Relaxed structures from a DFT study of an adlayer of CN on Co/Si-terminated CoSi2(110)

They can include metastable forms and reference structures, such as a clean host or a free molecule. Learned potentials proposed many of the starting structures, and made any amorphous part.

A slab (CCo30NSi60), relaxed in rev-vdW-DF2 with the first 54 atoms held:
92
Lattice="11.3475 0 0 -3.7825 10.6985 0 0 0 25" pbc="T T F"
Co 0 0 6
Si 6.935 0.446 6
Si 9.456 1.337 6
Co 5.043 1.783 6
Si 0.63 2.229 6
Si 3.152 3.12 6
Co -1.261 3.566 6
Si 5.674 4.012 6
Si 8.195 4.904 6
Co 3.783 5.349 6
Si -0.63 5.795 6
Si 1.891 6.687 6
Co -2.522 7.132 6
Si 4.413 7.578 6
Si 6.935 8.47 6
Co 2.522 8.915 6
Si -1.891 9.361 6
Si 0.63 10.253 6
Si 1.261 0.446 7.891
Co 8.195 0.892 7.891
Si 3.783 1.337 7.891
Si 6.304 2.229 7.891
Co 1.891 2.675 7.891
Si 8.826 3.12 7.891
Si 0 4.012 7.891
Co 6.935 4.458 7.891
Si 2.522 4.904 7.891
Si 5.043 5.795 7.891
Co 0.63 6.241 7.891
Si 7.565 6.687 7.891
Si -1.261 7.578 7.891
Co 5.674 8.024 7.891
Si 1.261 8.47 7.891
Si 3.782 9.361 7.891
Co -0.63 9.807 7.891
Si 6.304 10.253 7.891
Co 0 0 9.783
Si 6.935 0.446 9.783
Si 9.456 1.337 9.783
Co 5.043 1.783 9.783
Si 0.63 2.229 9.783
Si 3.152 3.12 9.783
Co -1.261 3.566 9.783
Si 5.674 4.012 9.783
Si 8.195 4.904 9.783
Co 3.783 5.349 9.783
Si -0.63 5.795 9.783
Si 1.891 6.687 9.783
Co -2.522 7.132 9.783
Si 4.413 7.578 9.783
Si 6.935 8.47 9.783
Co 2.522 8.915 9.783
Si -1.891 9.361 9.783
Si 0.63 10.253 9.783
Co 8.185 0.886 11.619
Co 6.946 4.455 11.597
Co 5.667 8.019 11.611
Si 1.271 8.471 11.648
Si 1.232 0.432 11.7
Si 3.775 1.375 11.656
Si 6.295 2.23 11.694
Co 1.863 2.664 11.659
Si 8.823 3.109 11.69
Si -0.028 4.005 11.699
Si 2.543 4.866 11.663
Si 5.042 5.785 11.694
Si 7.553 6.682 11.683
Si -1.286 7.573 11.7
Si 3.776 9.358 11.692
Co -0.617 9.81 11.736
Si 6.294 10.247 11.689
Co 0.647 6.253 11.765
Si 6.925 0.462 13.541
Si 0.582 2.21 13.502
Si 3.16 3.123 13.523
Si 5.722 4.015 13.518
Si -0.771 5.737 13.468
Co 2.544 8.913 13.543
Si -2.011 9.321 13.474
Si 9.362 1.29 13.562
Co 5.032 1.815 13.554
Co 10.039 3.526 13.575
Si 8.108 4.857 13.572
Co 3.804 5.31 13.558
Si 1.986 6.583 13.579
Co 8.755 7.11 13.561
Si 4.441 7.549 13.554
Si 6.83 8.444 13.569
Si 0.604 10.384 13.6
Co 7.509 10.687 13.573
C 0.92 8.917 14.717
N 1.343 7.777 14.894

A slab (CCo30NSi60), relaxed in rev-vdW-DF2 with the first 54 atoms held:
92
Lattice="11.3475 0 0 -3.7825 10.6985 0 0 0 25" pbc="T T F"
Co 0 0 6
Si 6.935 0.446 6
Si 9.456 1.337 6
Co 5.043 1.783 6
Si 0.63 2.229 6
Si 3.152 3.12 6
Co -1.261 3.566 6
Si 5.674 4.012 6
Si 8.195 4.904 6
Co 3.783 5.349 6
Si -0.63 5.795 6
Si 1.891 6.687 6
Co -2.522 7.132 6
Si 4.413 7.578 6
Si 6.935 8.47 6
Co 2.522 8.915 6
Si -1.891 9.361 6
Si 0.63 10.253 6
Si 1.261 0.446 7.891
Co 8.195 0.892 7.891
Si 3.783 1.337 7.891
Si 6.304 2.229 7.891
Co 1.891 2.675 7.891
Si 8.826 3.12 7.891
Si 0 4.012 7.891
Co 6.935 4.458 7.891
Si 2.522 4.904 7.891
Si 5.043 5.795 7.891
Co 0.63 6.241 7.891
Si 7.565 6.687 7.891
Si -1.261 7.578 7.891
Co 5.674 8.024 7.891
Si 1.261 8.47 7.891
Si 3.782 9.361 7.891
Co -0.63 9.807 7.891
Si 6.304 10.253 7.891
Co 0 0 9.783
Si 6.935 0.446 9.783
Si 9.456 1.337 9.783
Co 5.043 1.783 9.783
Si 0.63 2.229 9.783
Si 3.152 3.12 9.783
Co -1.261 3.566 9.783
Si 5.674 4.012 9.783
Si 8.195 4.904 9.783
Co 3.783 5.349 9.783
Si -0.63 5.795 9.783
Si 1.891 6.687 9.783
Co -2.522 7.132 9.783
Si 4.413 7.578 9.783
Si 6.935 8.47 9.783
Co 2.522 8.915 9.783
Si -1.891 9.361 9.783
Si 0.63 10.253 9.783
Co 8.215 0.9 11.607
Co 6.946 4.454 11.618
Co 5.632 8.042 11.622
Co -0.626 9.789 11.61
Si 1.251 0.415 11.71
Si 3.804 1.33 11.685
Si 6.31 2.217 11.691
Co 1.89 2.649 11.663
Si 8.84 3.121 11.696
Si 0 4.004 11.685
Si 2.536 4.863 11.657
Si 5.059 5.804 11.663
Si 7.538 6.703 11.684
Si -1.294 7.589 11.705
Si 1.282 8.489 11.724
Si 3.742 9.391 11.735
Si 6.315 10.255 11.707
Co 0.648 6.253 11.758
Si 0.598 2.209 13.516
Si 3.221 3.134 13.512
Si 5.701 3.988 13.53
Co 3.832 5.352 13.498
Si -0.77 5.773 13.461
Si 7.081 0.549 13.597
Si 9.434 1.306 13.57
Co 5.079 1.739 13.57
Co 10.076 3.557 13.561
Si 8.145 4.903 13.555
Si 1.984 6.639 13.551
Co 8.751 7.165 13.562
Si 4.396 7.636 13.583
Si 6.81 8.448 13.571
Si -1.841 9.386 13.58
Si 0.472 10.301 13.556
Co 7.564 10.659 13.578
Co 2.448 9.092 13.672
C 1.672 8.115 14.987
N 1.248 7.034 15.345

A slab (CCo30NSi60), relaxed in rev-vdW-DF2 with the first 54 atoms held:
92
Lattice="11.3475 0 0 -3.7825 10.6985 0 0 0 25" pbc="T T F"
Co 0 0 6
Si 6.935 0.446 6
Si 9.456 1.337 6
Co 5.043 1.783 6
Si 0.63 2.229 6
Si 3.152 3.12 6
Co -1.261 3.566 6
Si 5.674 4.012 6
Si 8.195 4.904 6
Co 3.783 5.349 6
Si -0.63 5.795 6
Si 1.891 6.687 6
Co -2.522 7.132 6
Si 4.413 7.578 6
Si 6.935 8.47 6
Co 2.522 8.915 6
Si -1.891 9.361 6
Si 0.63 10.253 6
Si 1.261 0.446 7.891
Co 8.195 0.892 7.891
Si 3.783 1.337 7.891
Si 6.304 2.229 7.891
Co 1.891 2.675 7.891
Si 8.826 3.12 7.891
Si 0 4.012 7.891
Co 6.935 4.458 7.891
Si 2.522 4.904 7.891
Si 5.043 5.795 7.891
Co 0.63 6.241 7.891
Si 7.565 6.687 7.891
Si -1.261 7.578 7.891
Co 5.674 8.024 7.891
Si 1.261 8.47 7.891
Si 3.782 9.361 7.891
Co -0.63 9.807 7.891
Si 6.304 10.253 7.891
Co 0 0 9.783
Si 6.935 0.446 9.783
Si 9.456 1.337 9.783
Co 5.043 1.783 9.783
Si 0.63 2.229 9.783
Si 3.152 3.12 9.783
Co -1.261 3.566 9.783
Si 5.674 4.012 9.783
Si 8.195 4.904 9.783
Co 3.783 5.349 9.783
Si -0.63 5.795 9.783
Si 1.891 6.687 9.783
Co -2.522 7.132 9.783
Si 4.413 7.578 9.783
Si 6.935 8.47 9.783
Co 2.522 8.915 9.783
Si -1.891 9.361 9.783
Si 0.63 10.253 9.783
Co 1.879 2.672 11.619
Si 8.837 3.118 11.649
Co 0.621 6.243 11.612
Co -0.619 9.807 11.598
Si 1.259 0.436 11.694
Co 8.207 0.894 11.74
Si 3.767 1.335 11.682
Si 6.28 2.22 11.7
Si -0.007 4.015 11.691
Si 2.506 4.903 11.686
Si 5.019 5.78 11.698
Si 7.558 6.725 11.663
Si -1.27 7.581 11.693
Co 5.645 8.013 11.66
Si 1.258 8.462 11.691
Si 3.752 9.353 11.7
Si 6.323 10.215 11.656
Co 6.959 4.458 11.761
Si 6.809 0.399 13.474
Si 0.63 2.208 13.538
Co -1.244 3.581 13.543
Si 5.532 3.972 13.468
Si 4.361 7.561 13.5
Si 6.947 8.468 13.52
Si -1.85 9.385 13.517
Si 9.522 1.215 13.603
Co 4.971 1.761 13.562
Si 3.051 3.099 13.563
Si 8.204 5.037 13.58
Co 3.72 5.344 13.57
Si -0.625 5.835 13.557
Si 1.787 6.65 13.566
Co -2.531 7.171 13.559
Co 2.475 8.883 13.576
Si 0.545 10.21 13.569
Co -3.766 10.663 13.554
C 8.852 2.558 14.719
N 8.449 3.705 14.897

A slab (C4Co30N4Si60), relaxed in rev-vdW-DF2 with the first 54 atoms held:
98
Lattice="11.3475 0 0 -3.7825 10.6985 0 0 0 25" pbc="T T F"
Co 0 0 6
Si 6.935 0.446 6
Si 9.456 1.337 6
Co 5.043 1.783 6
Si 0.63 2.229 6
Si 3.152 3.12 6
Co -1.261 3.566 6
Si 5.674 4.012 6
Si 8.195 4.904 6
Co 3.783 5.349 6
Si -0.63 5.795 6
Si 1.891 6.687 6
Co -2.522 7.132 6
Si 4.413 7.578 6
Si 6.935 8.47 6
Co 2.522 8.915 6
Si -1.891 9.361 6
Si 0.63 10.253 6
Si 1.261 0.446 7.891
Co 8.195 0.892 7.891
Si 3.783 1.337 7.891
Si 6.304 2.229 7.891
Co 1.891 2.675 7.891
Si 8.826 3.12 7.891
Si 0 4.012 7.891
Co 6.935 4.458 7.891
Si 2.522 4.904 7.891
Si 5.043 5.795 7.891
Co 0.63 6.241 7.891
Si 7.565 6.687 7.891
Si -1.261 7.578 7.891
Co 5.674 8.024 7.891
Si 1.261 8.47 7.891
Si 3.782 9.361 7.891
Co -0.63 9.807 7.891
Si 6.304 10.253 7.891
Co 0 0 9.783
Si 6.935 0.446 9.783
Si 9.456 1.337 9.783
Co 5.043 1.783 9.783
Si 0.63 2.229 9.783
Si 3.152 3.12 9.783
Co -1.261 3.566 9.783
Si 5.674 4.012 9.783
Si 8.195 4.904 9.783
Co 3.783 5.349 9.783
Si -0.63 5.795 9.783
Si 1.891 6.687 9.783
Co -2.522 7.132 9.783
Si 4.413 7.578 9.783
Si 6.935 8.47 9.783
Co 2.522 8.915 9.783
Si -1.891 9.361 9.783
Si 0.63 10.253 9.783
Co 1.891 2.675 11.583
Co 5.674 8.024 11.583
Si 1.256 0.452 11.675
Co 8.162 0.884 11.735
Si 3.786 1.344 11.694
Si 6.266 2.26 11.661
Si 8.864 3.09 11.661
Si -0.003 4.006 11.695
Co 6.968 4.465 11.735
Si 2.527 4.897 11.675
Si 5.038 5.801 11.675
Co 0.597 6.233 11.735
Si 7.569 6.693 11.695
Si -1.299 7.609 11.661
Si 1.299 8.439 11.661
Si 3.779 9.355 11.694
Co -0.597 9.815 11.735
Si 6.309 10.246 11.675
Co 0 0 13.539
Si 9.534 1.369 13.471
Si 5.595 3.981 13.472
Co 3.783 5.349 13.539
Si 1.97 6.718 13.472
Si -1.97 9.33 13.472
Si 6.862 0.577 13.571
Co 4.968 1.824 13.602
Si 0.738 2.18 13.55
Si 3.044 3.169 13.551
Co -1.185 3.526 13.602
Si 8.267 4.772 13.572
Si -0.702 5.927 13.572
Co 8.75 7.173 13.602
Si 4.52 7.529 13.55
Si 6.827 8.518 13.551
Co 2.597 8.875 13.602
Si 0.702 10.122 13.571
C 4.184 0.917 14.973
C -0.402 4.431 14.974
C 7.967 6.267 14.974
C 3.38 9.781 14.974
N 7.612 0.134 15.38
N 7.518 5.215 15.379
N 0.046 5.483 15.379
N -0.047 10.564 15.379

A slab (C4Co30N4Si60), relaxed in rev-vdW-DF2 with the first 54 atoms held:
98
Lattice="11.3475 0 0 -3.7825 10.6985 0 0 0 25" pbc="T T F"
Co 0 0 6
Si 6.935 0.446 6
Si 9.456 1.337 6
Co 5.043 1.783 6
Si 0.63 2.229 6
Si 3.152 3.12 6
Co -1.261 3.566 6
Si 5.674 4.012 6
Si 8.195 4.904 6
Co 3.783 5.349 6
Si -0.63 5.795 6
Si 1.891 6.687 6
Co -2.522 7.132 6
Si 4.413 7.578 6
Si 6.935 8.47 6
Co 2.522 8.915 6
Si -1.891 9.361 6
Si 0.63 10.253 6
Si 1.261 0.446 7.891
Co 8.195 0.892 7.891
Si 3.783 1.337 7.891
Si 6.304 2.229 7.891
Co 1.891 2.675 7.891
Si 8.826 3.12 7.891
Si 0 4.012 7.891
Co 6.935 4.458 7.891
Si 2.522 4.904 7.891
Si 5.043 5.795 7.891
Co 0.63 6.241 7.891
Si 7.565 6.687 7.891
Si -1.261 7.578 7.891
Co 5.674 8.024 7.891
Si 1.261 8.47 7.891
Si 3.782 9.361 7.891
Co -0.63 9.807 7.891
Si 6.304 10.253 7.891
Co 0 0 9.783
Si 6.935 0.446 9.783
Si 9.456 1.337 9.783
Co 5.043 1.783 9.783
Si 0.63 2.229 9.783
Si 3.152 3.12 9.783
Co -1.261 3.566 9.783
Si 5.674 4.012 9.783
Si 8.195 4.904 9.783
Co 3.783 5.349 9.783
Si -0.63 5.795 9.783
Si 1.891 6.687 9.783
Co -2.522 7.132 9.783
Si 4.413 7.578 9.783
Si 6.935 8.47 9.783
Co 2.522 8.915 9.783
Si -1.891 9.361 9.783
Si 0.63 10.253 9.783
Si 8.82 3.103 11.639
Si 2.519 4.906 11.624
Si 7.549 6.698 11.61
Si 1.273 8.448 11.634
Si 6.278 10.289 11.633
Si 1.24 0.432 11.679
Co 8.134 0.893 11.716
Si 3.79 1.271 11.65
Si 6.247 2.275 11.679
Co 1.907 2.665 11.684
Si -0.026 3.983 11.689
Co 6.952 4.501 11.728
Si 5.02 5.789 11.669
Co 0.64 6.205 11.729
Si -1.288 7.538 11.684
Co 5.689 8.047 11.691
Si 3.745 9.361 11.689
Co -0.639 9.768 11.732
Si 0.541 2.18 13.435
Si 4.336 7.53 13.43
Si -2.061 9.289 13.428
Si 6.835 0.527 13.547
Si 9.469 1.342 13.482
Si 3.17 3.088 13.482
Si 5.595 3.983 13.502
Co 3.746 5.364 13.523
Si -0.763 5.73 13.463
Co 8.741 7.084 13.514
Co 7.503 10.694 13.539
Co 4.959 1.796 13.597
Co 10.041 3.517 13.559
Si 1.792 6.784 13.621
Co 2.509 8.881 13.597
Si 0.634 10.128 13.573
Si 8.163 4.705 13.677
Si 6.761 8.593 13.691
C 2.541 4.319 14.751
C 7.193 7.121 14.751
C 4.163 0.916 14.973
N 2.124 5.454 14.953
N 7.612 5.984 14.951
C 3.286 9.77 14.984
N 7.543 0.107 15.399
N -0.106 10.582 15.388

A slab (C4Co30N4Si60), relaxed in rev-vdW-DF2 with the first 54 atoms held:
98
Lattice="11.3475 0 0 -3.7825 10.6985 0 0 0 25" pbc="T T F"
Co 0 0 6
Si 6.935 0.446 6
Si 9.456 1.337 6
Co 5.043 1.783 6
Si 0.63 2.229 6
Si 3.152 3.12 6
Co -1.261 3.566 6
Si 5.674 4.012 6
Si 8.195 4.904 6
Co 3.783 5.349 6
Si -0.63 5.795 6
Si 1.891 6.687 6
Co -2.522 7.132 6
Si 4.413 7.578 6
Si 6.935 8.47 6
Co 2.522 8.915 6
Si -1.891 9.361 6
Si 0.63 10.253 6
Si 1.261 0.446 7.891
Co 8.195 0.892 7.891
Si 3.783 1.337 7.891
Si 6.304 2.229 7.891
Co 1.891 2.675 7.891
Si 8.826 3.12 7.891
Si 0 4.012 7.891
Co 6.935 4.458 7.891
Si 2.522 4.904 7.891
Si 5.043 5.795 7.891
Co 0.63 6.241 7.891
Si 7.565 6.687 7.891
Si -1.261 7.578 7.891
Co 5.674 8.024 7.891
Si 1.261 8.47 7.891
Si 3.782 9.361 7.891
Co -0.63 9.807 7.891
Si 6.304 10.253 7.891
Co 0 0 9.783
Si 6.935 0.446 9.783
Si 9.456 1.337 9.783
Co 5.043 1.783 9.783
Si 0.63 2.229 9.783
Si 3.152 3.12 9.783
Co -1.261 3.566 9.783
Si 5.674 4.012 9.783
Si 8.195 4.904 9.783
Co 3.783 5.349 9.783
Si -0.63 5.795 9.783
Si 1.891 6.687 9.783
Co -2.522 7.132 9.783
Si 4.413 7.578 9.783
Si 6.935 8.47 9.783
Co 2.522 8.915 9.783
Si -1.891 9.361 9.783
Si 0.63 10.253 9.783
Si 3.773 1.378 11.645
Co 6.926 4.452 11.576
Si 1.243 8.467 11.604
Si 3.76 9.377 11.647
Si 1.238 0.448 11.688
Co 8.209 0.883 11.736
Si 6.293 2.234 11.68
Co 1.843 2.676 11.73
Si 8.815 3.112 11.681
Si -0.054 4.053 11.674
Si 2.554 4.876 11.672
Si 5.019 5.762 11.72
Co 0.664 6.265 11.744
Si 7.566 6.664 11.663
Si -1.274 7.559 11.664
Co 5.65 7.992 11.712
Co -0.611 9.826 11.706
Si 6.326 10.213 11.651
Si 6.809 0.379 13.45
Si -1.933 9.264 13.444
Co 5.03 1.796 13.55
Si 0.527 2.328 13.544
Si 3.199 3.118 13.486
Si 5.767 3.976 13.53
Si -0.721 5.747 13.494
Co 8.802 7.101 13.533
Si 4.339 7.628 13.493
Si 6.979 8.467 13.481
Co 2.465 8.866 13.489
Si 9.484 1.185 13.586
Co 9.987 3.582 13.596
Si 8.069 4.922 13.551
Si 1.934 6.512 13.614
Si 0.539 10.373 13.645
Co -3.755 10.64 13.599
Co 3.817 5.285 13.674
C 0.904 8.896 14.74
N 1.36 7.777 14.949
C 0.823 0.849 14.964
C 9.211 2.689 14.983
C 4.58 6.253 15.011
N 8.773 1.639 15.404
N 1.288 1.897 15.36
N 4.998 7.339 15.363

A slab (C4Co30N4Si60), relaxed in rev-vdW-DF2 with the first 54 atoms held:
98
Lattice="11.3475 0 0 -3.7825 10.6985 0 0 0 25" pbc="T T F"
Co 0 0 6
Si 6.935 0.446 6
Si 9.456 1.337 6
Co 5.043 1.783 6
Si 0.63 2.229 6
Si 3.152 3.12 6
Co -1.261 3.566 6
Si 5.674 4.012 6
Si 8.195 4.904 6
Co 3.783 5.349 6
Si -0.63 5.795 6
Si 1.891 6.687 6
Co -2.522 7.132 6
Si 4.413 7.578 6
Si 6.935 8.47 6
Co 2.522 8.915 6
Si -1.891 9.361 6
Si 0.63 10.253 6
Si 1.261 0.446 7.891
Co 8.195 0.892 7.891
Si 3.783 1.337 7.891
Si 6.304 2.229 7.891
Co 1.891 2.675 7.891
Si 8.826 3.12 7.891
Si 0 4.012 7.891
Co 6.935 4.458 7.891
Si 2.522 4.904 7.891
Si 5.043 5.795 7.891
Co 0.63 6.241 7.891
Si 7.565 6.687 7.891
Si -1.261 7.578 7.891
Co 5.674 8.024 7.891
Si 1.261 8.47 7.891
Si 3.782 9.361 7.891
Co -0.63 9.807 7.891
Si 6.304 10.253 7.891
Co 0 0 9.783
Si 6.935 0.446 9.783
Si 9.456 1.337 9.783
Co 5.043 1.783 9.783
Si 0.63 2.229 9.783
Si 3.152 3.12 9.783
Co -1.261 3.566 9.783
Si 5.674 4.012 9.783
Si 8.195 4.904 9.783
Co 3.783 5.349 9.783
Si -0.63 5.795 9.783
Si 1.891 6.687 9.783
Co -2.522 7.132 9.783
Si 4.413 7.578 9.783
Si 6.935 8.47 9.783
Co 2.522 8.915 9.783
Si -1.891 9.361 9.783
Si 0.63 10.253 9.783
Si 2.506 4.896 11.617
Si 7.554 6.715 11.649
Co 5.654 8.023 11.624
Si 1.244 8.518 11.647
Co -0.644 9.812 11.6
Si 1.24 0.445 11.707
Co 8.214 0.895 11.718
Si 3.805 1.302 11.691
Si 6.279 2.228 11.701
Si 8.836 3.107 11.68
Si -0.038 4.037 11.684
Co 6.925 4.449 11.705
Si 5.024 5.833 11.65
Co 0.645 6.258 11.717
Si -1.283 7.579 11.668
Si 3.768 9.343 11.665
Si 6.333 10.202 11.664
Co 1.885 2.683 11.813
Si 6.852 0.371 13.407
Si 8.231 4.993 13.443
Si 5.62 4.082 13.497
Co 3.77 5.353 13.483
Si -0.705 5.803 13.507
Co 8.785 7.161 13.54
Si 4.365 7.595 13.52
Co 2.482 8.928 13.538
Si -1.816 9.314 13.498
Si 9.497 1.165 13.573
Si 0.526 2.275 13.576
Si 3.23 3.019 13.585
Co 10.022 3.595 13.605
Si 1.834 6.806 13.604
Si 6.843 8.396 13.559
Si 0.55 10.199 13.589
Co 7.589 10.578 13.601
Co 5.051 1.718 13.658
C 2.193 5.365 14.742
N 2.683 4.257 14.92
C 0.761 0.758 15.007
C 5.803 2.684 15.001
C 9.244 2.675 14.974
N 6.226 3.775 15.341
N 8.795 1.611 15.356
N 1.19 1.822 15.398

A slab (C6Co30N6Si60), relaxed in rev-vdW-DF2 with the first 54 atoms held:
102
Lattice="11.3475 0 0 -3.7825 10.6985 0 0 0 25" pbc="T T F"
Co 0 0 6
Si 6.935 0.446 6
Si 9.456 1.337 6
Co 5.043 1.783 6
Si 0.63 2.229 6
Si 3.152 3.12 6
Co -1.261 3.566 6
Si 5.674 4.012 6
Si 8.195 4.904 6
Co 3.783 5.349 6
Si -0.63 5.795 6
Si 1.891 6.687 6
Co -2.522 7.132 6
Si 4.413 7.578 6
Si 6.935 8.47 6
Co 2.522 8.915 6
Si -1.891 9.361 6
Si 0.63 10.253 6
Si 1.261 0.446 7.891
Co 8.195 0.892 7.891
Si 3.783 1.337 7.891
Si 6.304 2.229 7.891
Co 1.891 2.675 7.891
Si 8.826 3.12 7.891
Si 0 4.012 7.891
Co 6.935 4.458 7.891
Si 2.522 4.904 7.891
Si 5.043 5.795 7.891
Co 0.63 6.241 7.891
Si 7.565 6.687 7.891
Si -1.261 7.578 7.891
Co 5.674 8.024 7.891
Si 1.261 8.47 7.891
Si 3.782 9.361 7.891
Co -0.63 9.807 7.891
Si 6.304 10.253 7.891
Co 0 0 9.783
Si 6.935 0.446 9.783
Si 9.456 1.337 9.783
Co 5.043 1.783 9.783
Si 0.63 2.229 9.783
Si 3.152 3.12 9.783
Co -1.261 3.566 9.783
Si 5.674 4.012 9.783
Si 8.195 4.904 9.783
Co 3.783 5.349 9.783
Si -0.63 5.795 9.783
Si 1.891 6.687 9.783
Co -2.522 7.132 9.783
Si 4.413 7.578 9.783
Si 6.935 8.47 9.783
Co 2.522 8.915 9.783
Si -1.891 9.361 9.783
Si 0.63 10.253 9.783
Si 8.846 3.093 11.649
Si -0.021 4.043 11.643
Si 2.543 4.889 11.641
Si 1.281 8.442 11.649
Si 3.762 9.393 11.643
Si 6.325 10.238 11.641
Si 1.243 0.453 11.677
Co 8.205 0.904 11.723
Si 3.803 1.344 11.68
Si 6.28 2.226 11.67
Co 1.88 2.659 11.711
Co 6.948 4.469 11.7
Si 5.026 5.802 11.677
Co 0.64 6.253 11.723
Si 7.585 6.693 11.68
Si -1.285 7.575 11.67
Co 5.662 8.008 11.711
Co -0.617 9.818 11.7
Si 6.845 0.442 13.48
Si 9.516 1.253 13.54
Si 0.576 2.345 13.547
Si 3.184 3.2 13.465
Co 10.06 3.607 13.541
Si 5.64 3.962 13.462
Si 8.219 4.878 13.503
Si -0.72 5.792 13.48
Si 1.952 6.603 13.539
Si 4.359 7.695 13.547
Si 6.966 8.55 13.465
Co 2.495 8.956 13.541
Si -1.925 9.312 13.461
Si 0.655 10.228 13.503
Co 5.009 1.833 13.61
Co 3.817 5.329 13.577
Co 8.791 7.182 13.61
Co -3.749 10.678 13.577
C 9.271 2.743 14.934
C 1.706 8.092 14.934
C 0.781 0.882 14.973
C 4.204 0.921 14.967
C 4.564 6.231 14.972
C 7.987 6.271 14.966
N 8.78 1.708 15.336
N 7.489 5.213 15.307
N 1.214 7.057 15.337
N -0.076 10.562 15.307
N 1.225 1.942 15.369
N 5.008 7.29 15.369

A slab (C6Co30N6Si60), relaxed in rev-vdW-DF2 with the first 54 atoms held:
102
Lattice="11.3475 0 0 -3.7825 10.6985 0 0 0 25" pbc="T T F"
Co 0 0 6
Si 6.935 0.446 6
Si 9.456 1.337 6
Co 5.043 1.783 6
Si 0.63 2.229 6
Si 3.152 3.12 6
Co -1.261 3.566 6
Si 5.674 4.012 6
Si 8.195 4.904 6
Co 3.783 5.349 6
Si -0.63 5.795 6
Si 1.891 6.687 6
Co -2.522 7.132 6
Si 4.413 7.578 6
Si 6.935 8.47 6
Co 2.522 8.915 6
Si -1.891 9.361 6
Si 0.63 10.253 6
Si 1.261 0.446 7.891
Co 8.195 0.892 7.891
Si 3.783 1.337 7.891
Si 6.304 2.229 7.891
Co 1.891 2.675 7.891
Si 8.826 3.12 7.891
Si 0 4.012 7.891
Co 6.935 4.458 7.891
Si 2.522 4.904 7.891
Si 5.043 5.795 7.891
Co 0.63 6.241 7.891
Si 7.565 6.687 7.891
Si -1.261 7.578 7.891
Co 5.674 8.024 7.891
Si 1.261 8.47 7.891
Si 3.782 9.361 7.891
Co -0.63 9.807 7.891
Si 6.304 10.253 7.891
Co 0 0 9.783
Si 6.935 0.446 9.783
Si 9.456 1.337 9.783
Co 5.043 1.783 9.783
Si 0.63 2.229 9.783
Si 3.152 3.12 9.783
Co -1.261 3.566 9.783
Si 5.674 4.012 9.783
Si 8.195 4.904 9.783
Co 3.783 5.349 9.783
Si -0.63 5.795 9.783
Si 1.891 6.687 9.783
Co -2.522 7.132 9.783
Si 4.413 7.578 9.783
Si 6.935 8.47 9.783
Co 2.522 8.915 9.783
Si -1.891 9.361 9.783
Si 0.63 10.253 9.783
Si 3.8 1.329 11.648
Si 8.843 3.112 11.648
Si 2.539 4.895 11.648
Si 7.583 6.678 11.648
Si 1.278 8.461 11.648
Si 6.322 10.245 11.648
Si 1.236 0.455 11.672
Co 8.203 0.901 11.712
Si 6.279 2.239 11.672
Co 1.899 2.684 11.712
Si -0.025 4.022 11.672
Co 6.942 4.467 11.712
Si 5.018 5.805 11.672
Co 0.638 6.25 11.712
Si -1.286 7.588 11.672
Co 5.681 8.033 11.712
Si 3.757 9.371 11.672
Co -0.623 9.816 11.712
Si 6.843 0.464 13.479
Si 9.47 1.345 13.509
Si 0.539 2.247 13.479
Si 3.166 3.129 13.509
Si 5.582 4.03 13.479
Si 8.209 4.912 13.509
Si -0.722 5.813 13.478
Si 1.905 6.695 13.509
Si 4.321 7.596 13.478
Si 6.948 8.478 13.51
Si -1.983 9.379 13.479
Si 0.644 10.261 13.509
Co 11.312 0.069 13.575
Co 5.008 1.852 13.575
Co 10.051 3.635 13.575
Co 3.747 5.418 13.575
Co 8.79 7.201 13.575
Co 2.486 8.985 13.575
C 4.172 0.986 14.937
C 9.215 2.769 14.937
C 2.911 4.552 14.937
C 7.954 6.335 14.937
C 1.65 8.118 14.937
C 6.694 9.902 14.937
N 8.671 1.741 15.297
N 2.367 3.524 15.297
N 7.41 5.307 15.297
N 1.107 7.09 15.297
N 6.151 8.873 15.297
N -0.154 10.656 15.297
